Relaxed structures from a DFT study of a regular Si-Si bond near the interface of SiO2 on Si(001) (model 2)

They can include metastable forms and reference structures, such as a clean host or a free molecule. Learned potentials proposed many of the starting structures, and made any amorphous part.

A periodic cell (H12O168Si334, charge +1, net moment 1 μB), relaxed in HSE06:
514
Lattice="12.1738 12.1738 0 -12.1738 12.1738 0 0.0833 -0.0539 29.9199" pbc="T T T"
H -0.077 8.161 0.069
H -0.076 20.342 0.073
Si -3.136 6.933 0.227
Si -3.126 19.118 0.234
Si -5.164 10.74 0.546
Si 7.012 10.732 0.559
Si 4.101 5.259 0.69
O -4.338 7.922 0.699
O 7.835 7.917 0.71
Si 4.107 17.431 0.689
Si -11.221 12.549 0.766
Si 0.925 12.575 0.837
O -3.568 17.738 0.95
O -3.583 5.564 0.959
Si -2.129 2.998 1.102
O 3.897 6.808 1.098
Si -1.033 7.743 1.107
Si -2.128 15.179 1.107
O 3.917 18.98 1.103
Si -1.027 19.921 1.115
Si 0.004 4.092 1.233
O -10.117 11.415 1.167
O 2.042 11.43 1.174
Si 10.917 11.623 1.244
H -8.649 13.399 1.185
H 3.528 13.398 1.185
Si 4.916 13.927 1.246
Si 0.005 16.265 1.235
Si -1.271 11.634 1.285
Si -7.262 13.929 1.251
O 2.99 9.106 1.918
O 2.998 21.275 1.919
Si -4.863 8.848 1.963
Si 7.308 8.842 1.972
Si -6.02 12.223 2.231
Si 6.155 12.223 2.232
Si 1.136 2.318 2.266
Si -3.44 4.583 2.259
Si 1.128 14.511 2.308
Si -3.438 16.765 2.258
Si 3.546 7.659 2.443
Si -7.434 15.936 2.384
Si 4.746 15.934 2.382
Si 3.556 19.83 2.446
Si -0.127 6.065 2.48
Si -1.179 9.646 2.486
Si -9.653 10.564 2.478
Si 2.514 10.57 2.479
Si -2.251 13.323 2.501
Si 9.932 13.304 2.481
Si -0.124 18.239 2.48
Si -1.176 21.828 2.481
Si -6.577 8.018 3.542
Si 5.589 8.012 3.539
Si -3.142 9.198 3.639
Si 9.035 9.199 3.638
Si -7.813 11.503 3.634
Si 4.358 11.504 3.634
Si 7.941 12.834 3.647
Si 6.739 16.449 3.557
Si -5.436 16.452 3.553
Si 2.951 3.002 3.674
Si 1.792 6.679 3.717
Si -4.241 12.84 3.653
Si 2.958 15.185 3.686
Si 1.796 18.853 3.715
Si -1.9 5.459 3.84
Si 0.636 10.226 3.847
Si -1.899 17.64 3.84
Si 0.64 22.396 3.842
Si -0.512 1.803 3.861
Si -0.526 13.996 3.888
Si -6.037 6.134 4.915
Si 6.136 6.133 4.914
Si -7.224 9.733 5.046
Si 4.944 9.728 5.039
Si -3.675 11.007 5.036
Si 8.499 11.001 5.036
Si -8.49 13.349 4.984
Si 3.681 13.35 4.986
Si -4.86 14.66 5.005
Si 7.315 14.654 5.002
Si 2.396 4.836 5.053
Si -2.531 7.358 5.055
Si 0.05 12.117 5.141
Si 2.395 17.017 5.06
Si -2.529 19.536 5.057
Si 0.056 24.283 5.136
Si -1.188 3.648 5.154
Si 1.229 8.434 5.184
Si -1.197 15.839 5.172
Si 1.229 20.607 5.181
Si 4.297 5.485 6.315
Si 4.293 17.665 6.317
Si -4.31 6.717 6.418
Si -0.669 7.898 6.442
Si -9.064 9.106 6.418
Si 3.111 9.104 6.42
Si -5.457 10.386 6.431
Si 6.711 10.373 6.423
Si 10.345 11.547 6.415
Si -1.834 11.559 6.42
Si -10.273 12.745 6.424
Si 1.896 12.754 6.428
Si -6.68 14.018 6.363
Si 5.491 14.016 6.361
Si -3.057 15.223 6.439
Si 9.125 15.211 6.427
Si -4.31 18.889 6.418
Si -0.667 20.071 6.445
Si 0.624 4.273 6.489
Si 0.621 16.459 6.497
Si 6.101 12.202 7.749
Si -7.277 15.848 7.728
Si 4.885 15.849 7.725
Si 1.261 2.405 7.776
Si -3.658 4.882 7.763
Si -0.021 6.097 7.816
Si 3.696 7.279 7.755
Si -4.883 8.549 7.779
Si 7.29 8.542 7.781
Si -1.231 9.745 7.786
Si -9.679 10.934 7.785
Si 2.487 10.936 7.779
Si -6.058 12.218 7.766
Si -2.425 13.392 7.779
Si 9.749 13.376 7.768
Si 1.253 14.592 7.784
Si -3.661 17.063 7.778
Si -0.025 18.278 7.831
Si 3.687 19.458 7.756
Si -1.225 21.911 7.793
Si -0.58 1.787 9.122
Si 3.08 3.052 9.116
Si 1.844 6.729 9.118
Si -6.699 7.933 9.136
Si 5.482 7.927 9.148
Si -3.056 9.147 9.135
Si 9.119 9.129 9.138
Si 0.623 10.356 9.115
Si -7.867 11.591 9.129
Si 4.294 11.594 9.124
Si -4.232 12.805 9.146
Si 7.93 12.769 9.116
Si -0.585 13.986 9.139
Si 3.066 15.238 9.127
Si -5.471 16.445 9.142
Si 6.7 16.436 9.12
Si 1.839 18.907 9.133
Si 0.633 22.519 9.123
Si -1.843 5.476 9.152
Si -1.846 17.654 9.172
Si -1.216 3.614 10.456
Si 2.457 4.89 10.451
Si -6.056 6.114 10.469
Si 6.127 6.114 10.501
Si -2.434 7.336 10.483
Si 1.23 8.555 10.494
Si -7.284 9.775 10.492
Si 4.873 9.776 10.485
Si -3.63 10.979 10.502
Si 8.535 10.957 10.496
Si 0.025 12.16 10.511
Si -8.482 13.402 10.496
Si 3.666 13.402 10.493
Si -4.847 14.621 10.515
Si 7.298 14.579 10.459
Si -1.217 15.81 10.497
Si 2.444 17.076 10.477
Si -2.438 19.505 10.512
Si 1.239 20.727 10.521
Si 0.034 24.318 10.516
Si 0.614 4.273 11.774
Si 4.286 5.5 11.814
Si -4.245 6.747 11.842
Si -0.62 7.965 11.844
Si 3.04 9.22 11.85
Si -5.461 10.393 11.843
Si 6.694 10.39 11.838
Si 9.129 15.152 11.799
Si 0.604 16.471 11.829
Si 4.297 17.67 11.81
Si -9.107 9.201 11.867
Si -1.796 11.546 11.883
Si 10.373 11.512 11.876
Si -10.295 12.762 11.865
Si 1.855 12.775 11.875
Si -6.665 13.997 11.877
Si 5.49 13.986 11.854
Si -3.022 15.219 11.894
Si -4.234 18.914 11.898
Si -0.621 20.132 11.871
Si 1.27 2.467 13.118
Si -3.657 4.84 13.075
Si -0.048 6.091 13.11
Si 3.672 7.362 13.108
Si 3.746 19.528 13.131
Si -4.787 8.623 13.203
Si 7.323 8.616 13.217
Si 6.022 12.148 13.248
Si 9.721 13.327 13.192
Si -2.435 13.358 13.234
Si 1.259 14.651 13.152
Si 4.925 15.848 13.167
Si -7.236 15.866 13.181
Si -3.589 17.09 13.243
Si -0.019 18.306 13.19
Si -1.176 9.753 13.312
Si -9.712 10.969 13.333
Si 2.424 10.976 13.333
Si -6.116 12.153 13.263
Si -1.193 21.902 13.342
Si -0.561 1.82 14.414
Si -1.891 5.441 14.447
Si 1.796 6.773 14.351
Si 1.878 18.95 14.393
Si 3.102 3.064 14.478
Si -6.607 7.978 14.498
Si 5.475 7.98 14.492
Si -0.559 14.04 14.484
Si 3.109 15.227 14.491
Si 6.764 16.454 14.513
Si -4.278 12.718 14.597
Si 7.861 12.725 14.559
Si -5.413 16.471 14.579
Si -3.009 9.185 14.689
Si 9.08 9.252 14.705
Si -7.884 11.529 14.745
Si 4.251 11.528 14.733
Si 0.624 22.558 14.741
Si 0.604 10.389 14.759
Si -1.767 17.783 14.753
Si 2.524 5.006 15.645
Si 2.59 17.163 15.695
Si -1.2 3.61 15.752
Si -5.78 6.216 15.795
Si 6.224 6.222 15.831
Si 7.412 14.626 15.831
Si -2.748 7.13 15.852
Si 1.145 8.376 15.946
Si -8.503 13.487 15.946
Si -4.76 14.618 15.878
Si -1.147 15.813 15.903
Si -0.017 0.167 15.968
Si -0.001 12.366 16.026
Si 3.675 13.478 15.963
Si -3.023 19.426 15.961
Si 1.356 20.637 15.979
Si -7.23 9.604 16.09
Si 4.797 9.587 16.085
Si -3.642 11.009 16.135
Si 8.426 11.04 16.14
O -4.275 6.668 16.418
O -4.476 18.941 16.538
Si -0.377 19.201 16.636
Si 0.612 4.501 16.904
Si 4.147 6.052 17.025
Si 0.73 16.633 17.047
Si 4.284 18.207 17.012
Si -0.675 7.302 17.106
Si -2.047 12.465 17.246
Si 10.096 12.454 17.163
Si -6.612 14.168 17.208
Si 5.585 14.173 17.181
Si -2.818 14.783 17.224
Si 9.364 14.768 17.153
Si 3.161 8.24 17.286
Si -10.386 13.104 17.31
Si 3.365 20.415 17.293
Si 1.821 13.092 17.37
O -1.872 19.768 17.42
Si -5.358 9.99 17.519
Si 6.651 10.014 17.509
O -0.046 5.864 17.56
O 0.162 18.086 17.693
O -6.821 15.557 18.031
O 5.377 15.555 18.009
H 2.193 11.936 18.221
H -9.999 11.973 18.189
O -6.252 13.034 18.304
O 6.001 13.07 18.293
Si 1.466 3.023 18.457
O -0.789 8.098 18.509
O -3.025 3.305 18.633
Si 1.549 15.149 18.606
Si 4.271 4.403 18.666
O -3.072 15.537 18.68
Si 4.337 16.583 18.692
O -1.776 22.11 18.682
O 2.959 8.516 18.896
O 3.145 20.684 18.895
O 2.922 3.563 18.961
Si -6.134 11.595 19.014
Si 5.947 11.637 19.015
Si -2.001 20.557 18.957
O 2.996 15.748 19.067
O -2.236 10.159 19.153
Si 10.594 11.48 19.194
Si -4.831 8.395 19.307
Si 7.112 8.454 19.328
O -3.287 7.839 19.369
Si -1.667 11.651 19.395
O -3.483 20.175 19.395
O -5.834 7.11 19.451
O 6.184 7.119 19.47
Si -1.89 8.641 19.53
O -7.59 11.215 19.62
O 4.459 11.405 19.609
O -0.059 23.896 19.727
O 0.505 3.046 19.755
O -0.099 11.682 19.846
O 0.594 15.116 19.91
O -0.851 20.126 19.964
O 4.836 4.93 20.081
O 4.967 17.108 20.078
O -5.085 11.705 20.243
Si 8.963 15.243 20.226
O 6.972 11.621 20.268
Si -3.257 15.38 20.286
O 9.598 11.749 20.442
Si 2.909 8.322 20.506
H -5.05 9.206 20.526
O 8.057 13.936 20.461
Si 3.053 20.428 20.493
Si 5.338 6.353 20.647
H 6.852 9.224 20.559
O -2.507 12.231 20.649
O -4.243 14.144 20.578
Si 5.508 18.521 20.63
O -9.789 12.132 20.721
O 2.304 12.204 20.843
O -1.794 2.743 20.908
Si 8.198 12.406 20.949
O -1.811 15.098 20.938
O 1.597 19.833 20.856
O -3.882 4.331 20.981
O 4.039 7.258 20.998
O 1.425 7.899 20.971
O -1.199 8.64 20.975
Si -8.489 11.186 20.956
Si 3.627 11.273 20.985
Si -4.03 12.615 21.046
O -3.933 16.657 21.021
O 4.231 19.445 21.011
Si -11.37 12.106 21.058
Si -0.213 2.761 21.158
O -8.972 9.672 21.236
O 3.227 9.733 21.202
Si 0.728 12.077 21.194
Si -0.249 14.907 21.267
Si 0.047 19.827 21.296
O 0.308 1.331 21.67
O -0.439 18.352 21.686
O -0.474 6.358 21.839
Si 0.007 7.892 21.75
O 0.121 13.436 21.804
O -5.724 5.959 21.889
O -5.89 18.154 21.912
O -7.594 11.667 22.2
O 4.542 11.701 22.231
O 0.582 23.178 22.173
O 0.102 3.84 22.293
O 0.614 10.927 22.289
Si -4.883 16.938 22.32
Si 7.397 16.873 22.291
H 8.138 12.284 22.405
O 0.128 15.933 22.438
H -4.215 12.443 22.487
O -0.217 20.81 22.565
O 6.577 15.54 22.724
O -5.663 15.573 22.744
Si -0.169 5.266 22.974
Si -0.195 17.415 22.969
O 0.081 8.609 23.208
Si -0.047 22.254 23.304
O -3.889 5.125 23.577
Si 0.022 10.187 23.579
O -4.007 17.368 23.615
O 1.153 5.745 23.738
O 10.669 10.65 23.725
Si -7.611 12.115 23.75
O -1.483 10.738 23.812
Si 4.597 12.156 23.775
O -7.25 13.686 23.761
O 4.971 13.717 23.762
O 1.074 17.999 23.755
O -1.444 17.498 23.967
O -1.346 5.27 24.061
Si -6.117 14.78 24.087
Si 6.11 14.794 24.086
O -9.089 11.776 24.318
O 3.147 11.892 24.433
Si -2.731 4.732 24.642
O -6.507 11.35 24.63
O 5.717 11.366 24.612
Si -2.801 16.968 24.625
O 0.982 22.31 24.57
O -2.579 3.123 24.753
O -3.993 10.637 24.78
O 8.196 10.574 24.783
O -4.872 14.029 24.816
O 7.344 14.028 24.818
O -2.657 15.359 24.76
O 0.954 10.491 24.87
O 5.561 18.521 24.947
O 5.598 6.319 24.971
O 6.292 8.848 24.968
O -5.852 8.854 24.974
Si 9.722 11.032 24.985
Si -2.475 11.096 25.038
O 5.467 15.912 25.044
O 3.197 17.383 24.997
O 3.214 5.214 25.059
O -6.756 15.873 25.078
Si 1.631 5.385 25.223
O -2.544 12.713 25.222
O 9.657 12.651 25.173
Si 1.619 17.587 25.206
Si -9.896 10.797 25.318
Si -5.468 10.371 25.36
Si 6.712 10.356 25.358
Si 8.849 14.038 25.431
Si -3.376 14.087 25.449
Si 4.725 5.072 25.514
Si 2.368 10.975 25.502
Si 4.708 17.253 25.477
O 0.933 16.17 25.636
O 0.974 3.958 25.659
O -8.924 9.617 25.844
Si -6.152 7.574 25.891
Si 6.014 7.573 25.899
O 3.279 9.705 25.909
O -2.997 5.406 26.092
O -3.001 17.652 26.081
O 1.238 6.613 26.205
O -1.896 10.193 26.243
O 1.269 18.801 26.218
O -1.841 22.318 26.185
O 2.888 14.647 26.505
O -10.284 11.621 26.646
O -9.32 14.492 26.613
O -4.826 7.191 26.725
Si 1.35 2.874 26.809
O 7.337 7.234 26.758
Si 1.362 15.092 26.776
O 0.384 1.552 26.859
O -7.335 7.894 26.944
O 4.807 7.877 26.924
O 2.122 11.772 26.88
O 0.429 13.746 26.857
O -5.523 10.539 26.986
O 6.642 10.525 26.985
O 8.786 14.333 27.013
O -3.444 14.377 27.034
O 4.73 5.13 27.127
H -8.575 14.796 27.137
H 3.594 14.755 27.147
O 4.707 17.301 27.093
Si -3.928 5.977 27.288
Si -8.477 8.976 27.269
Si 3.7 8.977 27.299
Si -3.92 18.197 27.299
O -0.182 8.505 27.504
O -0.176 20.673 27.52
Si 1.057 7.424 27.596
Si -1.067 9.879 27.583
Si -11.34 12.346 27.618
Si 1.07 19.602 27.611
Si -1.095 22.024 27.577
Si 0.881 12.408 27.687
O 7.27 16.939 27.762
O -4.878 16.974 27.782
O 2.394 8.281 27.94
O -0.183 11.209 27.857
O -0.272 23.38 27.903
O 2.406 20.461 27.951
O -6.753 15.078 28.106
O 5.371 15.062 28.091
Si 5.73 16.651 28.143
O 1.17 3.672 28.185
O 1.189 15.868 28.166
Si -6.411 16.666 28.172
O 4.407 10.016 28.334
O -7.798 10.066 28.271
O 5.469 12.439 28.293
O -6.701 12.457 28.288
Si 5.812 10.843 28.37
Si -6.375 10.859 28.354
O -3.072 6.556 28.542
O -2.888 12.33 28.53
O 9.247 12.305 28.534
Si 8.854 13.872 28.543
O -3.051 18.764 28.546
Si -3.321 13.888 28.553
O 0.882 6.268 28.733
O 0.888 18.447 28.746
O -2.242 21.931 28.74
O -2.18 9.791 28.779
Si 5.83 13.827 29.049
O -10.837 12.793 29.101
Si -6.332 13.831 29.063
O 1.259 12.898 29.186
Si 1.293 4.792 29.319
O -4.74 13.963 29.314
O 7.422 13.992 29.271
Si 1.295 16.966 29.321
O -2.335 2.633 29.417
O -2.336 14.829 29.42
Si -2.793 11.092 29.606
Si 9.367 11.063 29.598
O -6.703 17.292 29.621
O 5.453 17.284 29.592
O 2.852 4.763 29.804
O 2.846 16.936 29.825
